Relaxed surfaces of BaPbBiSbO6 (P21)

Miller indices refer to the conventional cell with roughly a = 6.1 Å, b = 6.0 Å, c = 8.6 Å, beta = 96.0°. A slab's termination, or an adsorbate's site, needn't be the most stable one. Unless it was free, the lattice is the bulk crystal's, which may come from another functional.

A (001) slab with H added as an adsorbate (2 Ba, 2 Bi, 1 H, 12 O, 2 Pb and 2 Sb atoms, net moment 0.6 μB), relaxed in r2SCAN with the first 12 atoms held:
21
Lattice="6.0235 0 0 0 6.1288 0 0 0 24.7744" pbc="T T F"
O 5.994 1.7 7.248
Pb 5.994 5.669 7.187
O 1.29 0.077 9.007
O 4.675 0.077 9.007
Bi 2.983 4.463 8.994
Sb 5.994 1.691 9.184
O 1.383 3.011 9.509
O 4.582 3.01 9.509
Ba 2.982 1.416 11.095
O 2.982 4.85 11.075
O 5.994 1.279 11.2
Ba 5.994 4.713 11.18
O 4.332 3.102 12.952
O 1.576 3.164 12.974
Sb 2.987 4.513 13.085
O 1.699 6.073 13.224
O 4.319 5.997 13.266
Bi 6.002 1.611 13.368
Pb 3.022 0.938 14.962
O 2.951 4.61 15.177
H 2.066 4.341 15.451

A (001) slab with H added as an adsorbate (2 Ba, 2 Bi, 1 H, 12 O, 2 Pb and 2 Sb atoms, net moment 1 μB), relaxed in r2SCAN with the first 12 atoms held:
21
Lattice="6.0235 0 0 0 6.1288 0 0 0 24.7744" pbc="T T F"
O 5.994 1.7 7.248
Pb 5.994 5.669 7.187
O 1.29 0.077 9.007
O 4.675 0.077 9.007
Bi 2.983 4.463 8.994
Sb 5.994 1.691 9.184
O 1.383 3.011 9.509
O 4.582 3.01 9.509
Ba 2.982 1.416 11.095
O 2.982 4.85 11.075
O 5.994 1.279 11.2
Ba 5.994 4.713 11.18
O 1.616 2.991 12.648
O 4.413 3.16 12.752
Sb 2.925 4.391 13.104
Bi 0.011 1.806 13.348
O 1.392 5.684 13.312
O 4.204 5.994 13.34
H 3.969 0.054 14.261
O 2.858 4.184 15.021
Pb 0.771 4.775 15.365

A (001) slab (2 Ba, 2 Bi, 12 O, 2 Pb and 2 Sb atoms), relaxed in r2SCAN with the first 12 atoms held:
20
Lattice="6.0235 0 0 0 6.1288 0 0 0 24.7744" pbc="T T F"
O 5.994 1.7 7.248
Pb 5.994 5.669 7.187
O 1.29 0.077 9.007
O 4.675 0.077 9.007
Bi 2.983 4.463 8.994
Sb 5.994 1.691 9.184
O 1.383 3.011 9.509
O 4.582 3.01 9.509
Ba 2.982 1.416 11.095
O 2.982 4.85 11.075
O 5.994 1.279 11.2
Ba 5.994 4.713 11.18
O 1.569 3.118 12.764
O 4.394 3.115 12.765
Sb 2.983 4.436 13.09
Bi 5.996 1.664 13.28
O 4.304 6.047 13.268
O 1.666 6.052 13.266
O 2.979 4.425 15.026
Pb 2.985 0.456 15.088

A (001) slab (2 Ba, 2 Bi, 12 O, 2 Pb and 2 Sb atoms), relaxed in HSE06+D4 with the first 12 atoms held:
20
Lattice="6.0235 0 0 0 6.1288 0 0 0 24.7744" pbc="T T F"
O 5.994 1.7 7.248
Pb 5.994 5.669 7.187
O 1.29 0.077 9.007
O 4.675 0.077 9.007
Bi 2.983 4.463 8.994
Sb 5.994 1.691 9.184
O 1.383 3.011 9.509
O 4.582 3.01 9.509
Ba 2.982 1.416 11.095
O 2.982 4.85 11.075
O 5.994 1.279 11.2
Ba 5.994 4.713 11.18
O 1.57 3.122 12.745
O 4.395 3.121 12.745
Sb 2.982 4.44 13.063
Bi 5.994 1.68 13.25
O 1.668 6.049 13.242
O 4.297 6.048 13.242
Pb 2.982 0.451 15.047
O 2.982 4.431 14.988

A (001) slab with H added as an adsorbate (2 Ba, 2 Bi, 1 H, 12 O, 2 Pb and 2 Sb atoms, net moment 1 μB), relaxed in HSE06+D4 with the first 12 atoms held:
21
Lattice="6.0235 0 0 0 6.1288 0 0 0 24.7744" pbc="T T F"
O 5.994 1.7 7.248
Pb 5.994 5.669 7.187
O 1.29 0.077 9.007
O 4.675 0.077 9.007
Bi 2.983 4.463 8.994
Sb 5.994 1.691 9.184
O 1.383 3.011 9.509
O 4.582 3.01 9.509
Ba 2.982 1.416 11.095
O 2.982 4.85 11.075
O 5.994 1.279 11.2
Ba 5.994 4.713 11.18
O 4.318 3.105 12.91
O 1.563 3.189 12.921
Sb 2.986 4.521 13.055
O 4.326 5.974 13.206
O 1.701 6.068 13.168
Bi 6.009 1.607 13.327
Pb 3.022 0.962 14.951
O 2.941 4.6 15.114
H 2.054 4.33 15.374
